Relaxed surfaces of BaPt2Si2 (Fddd)

Miller indices refer to the conventional cell with roughly a = 7.0 Å, b = 11.1 Å, c = 11.6 Å. A slab's termination, or an adsorbate's site, needn't be the most stable one. Unless it was free, the lattice is the bulk crystal's, which may come from another functional.

A (111) slab (4 Ba, 8 Pt and 8 Si atoms), relaxed in RPBE with the first 6 atoms held:
20
Lattice="6.5977 0 0 -1.8744 6.5309 0 0 0 25.0705" pbc="T T F"
Pt 3.669 6.102 11.266
Si 0.225 1.676 11.438
Ba 3.524 2.526 11.873
Ba 0.225 5.113 13.197
Si 3.524 5.963 13.632
Pt 0.079 1.537 13.805
Ba 4.808 1.23 8.117
Pt 2.671 3.978 8.541
Si 1.395 2.034 8.888
Si 4.655 4.741 9.438
Pt -0.376 6.522 9.957
Pt 0.062 3.655 10.08
Si 1.713 5.457 10.149
Si 2.036 2.182 14.921
Pt 3.686 3.985 14.99
Pt 4.125 1.117 15.113
Si 5.692 2.898 15.633
Si 2.354 5.605 16.183
Pt 1.078 3.661 16.529
Ba -1.059 6.409 16.954

A (111) slab with C added as an adsorbate (4 Ba, 1 C, 8 Pt and 8 Si atoms), relaxed in RPBE with the first 12 atoms held:
21
Lattice="6.5977 0 0 -1.8744 6.5309 0 0 0 25.0705" pbc="T T F"
Ba 4.808 1.23 6.867
Pt 2.671 3.978 7.291
Si 1.395 2.034 7.638
Si 4.655 4.741 8.188
Pt -0.376 6.522 8.707
Pt 0.062 3.655 8.83
Si 1.713 5.457 8.899
Pt 3.669 6.102 10.016
Si 0.225 1.676 10.188
Ba 3.524 2.526 10.623
Ba 0.225 5.113 11.947
Si 3.524 5.963 12.382
Pt 0.04 1.507 12.504
Si 1.992 2.158 13.622
Pt 3.688 3.946 13.681
Pt 4.061 1.069 13.767
Si 5.622 2.786 14.443
Si 2.463 5.599 14.899
Pt 1.267 3.62 15.32
Ba 0.74 -0.001 15.888
C -0.221 2.697 16.15

A (111) slab with C added as an adsorbate (4 Ba, 1 C, 8 Pt and 8 Si atoms), relaxed in RPBE with the first 12 atoms held:
21
Lattice="6.5977 0 0 -1.8744 6.5309 0 0 0 25.0705" pbc="T T F"
Ba 4.808 1.23 6.867
Pt 2.671 3.978 7.291
Si 1.395 2.034 7.638
Si 4.655 4.741 8.188
Pt -0.376 6.522 8.707
Pt 0.062 3.655 8.83
Si 1.713 5.457 8.899
Pt 3.669 6.102 10.016
Si 0.225 1.676 10.188
Ba 3.524 2.526 10.623
Ba 0.225 5.113 11.947
Si 3.524 5.963 12.382
Pt 0.096 1.528 12.555
Si 2.051 2.438 13.532
Pt 3.991 1.17 13.653
Pt 4.033 4.024 13.771
Si -0.59 2.873 14.699
C 5.85 1.01 14.798
Si 3.018 5.856 14.964
Pt 1.464 3.926 15.267
Ba 1.533 0.102 15.878

A (111) slab with CO added as an adsorbate (4 Ba, 1 C, 1 O, 8 Pt and 8 Si atoms), relaxed in RPBE with the first 12 atoms held:
22
Lattice="6.5977 0 0 -1.8744 6.5309 0 0 0 25.0705" pbc="T T F"
Ba 4.808 1.23 6.867
Pt 2.671 3.978 7.291
Si 1.395 2.034 7.638
Si 4.655 4.741 8.188
Pt -0.376 6.522 8.707
Pt 0.062 3.655 8.83
Si 1.713 5.457 8.899
Pt 3.669 6.102 10.016
Si 0.225 1.676 10.188
Ba 3.524 2.526 10.623
Ba 0.225 5.113 11.947
Si 3.524 5.963 12.382
Pt 0.131 1.457 12.492
Si 2.01 2.18 13.701
Pt 3.685 3.943 13.689
Pt 4.132 1.125 13.885
Si -0.822 2.909 14.228
Si 2.198 5.519 14.758
Pt 1.039 3.593 15.564
Ba -1.138 6.354 15.74
C 1.095 2.744 17.26
O 0.988 2.043 18.207

A (111) slab (4 Ba, 8 Pt and 8 Si atoms), relaxed in RPBE with the first 12 atoms held:
20
Lattice="6.5977 0 0 -1.8744 6.5309 0 0 0 25.0705" pbc="T T F"
Ba 4.808 1.23 6.867
Pt 2.671 3.978 7.291
Si 1.395 2.034 7.638
Si 4.655 4.741 8.188
Pt -0.376 6.522 8.707
Pt 0.062 3.655 8.83
Si 1.713 5.457 8.899
Pt 3.669 6.102 10.016
Si 0.225 1.676 10.188
Ba 3.524 2.526 10.623
Ba 0.225 5.113 11.947
Si 3.524 5.963 12.382
Pt 0.106 1.466 12.488
Si 2.031 2.158 13.652
Pt 3.695 3.962 13.719
Pt 4.128 1.105 13.858
Si 5.713 2.864 14.327
Si 2.371 5.589 14.919
Pt 1.079 3.652 15.246
Ba -1.047 6.383 15.684
